Relaxed structures from a DFT study of gaseous TaCl4(NMe2); name: tetrachloro(dimethylamido)tantalum

They can include metastable forms and fragments. An ion may have rearranged or come apart. Learned potentials proposed many of the starting structures.

The cation of TaCl4(NMe2) (2 C, 4 Cl, 6 H, 1 N and 1 Ta atoms, charge +1, doublet), relaxed in ωB97X-D3(BJ):
14
pbc="F F F"
Ta -1.663 -0.102 0.616
Cl -2.319 0.639 2.606
Cl -3.363 -0.985 -0.511
Cl -0.742 -2.07 1.34
Cl -1.64 1.927 -0.445
C 1.389 0.602 0.672
N 0.336 0.021 -0.124
C 0.671 -0.475 -1.437
H 0.996 0.989 1.623
H 1.87 1.421 0.11
H 2.152 -0.17 0.88
H 1.047 0.359 -2.056
H -0.206 -0.924 -1.924
H 1.471 -1.231 -1.351

The anion of TaCl4(NMe2) (2 C, 4 Cl, 6 H, 1 N and 1 Ta atoms, charge -1, doublet), relaxed in ωB97X-D3(BJ):
14
pbc="F F F"
Ta -1.576 -0.1 0.624
Cl -2.817 1.769 -0.148
Cl -1.749 -2.056 1.956
Cl -1.067 1.181 2.629
Cl -2.426 -1.407 -1.241
C 1.448 0.16 0.709
N 0.245 0.017 -0.098
C 0.581 -0.031 -1.513
H 1.203 0.159 1.777
H 1.974 1.108 0.476
H 2.149 -0.673 0.505
H 1.143 0.878 -1.806
H -0.325 -0.096 -2.126
H 1.216 -0.909 -1.744
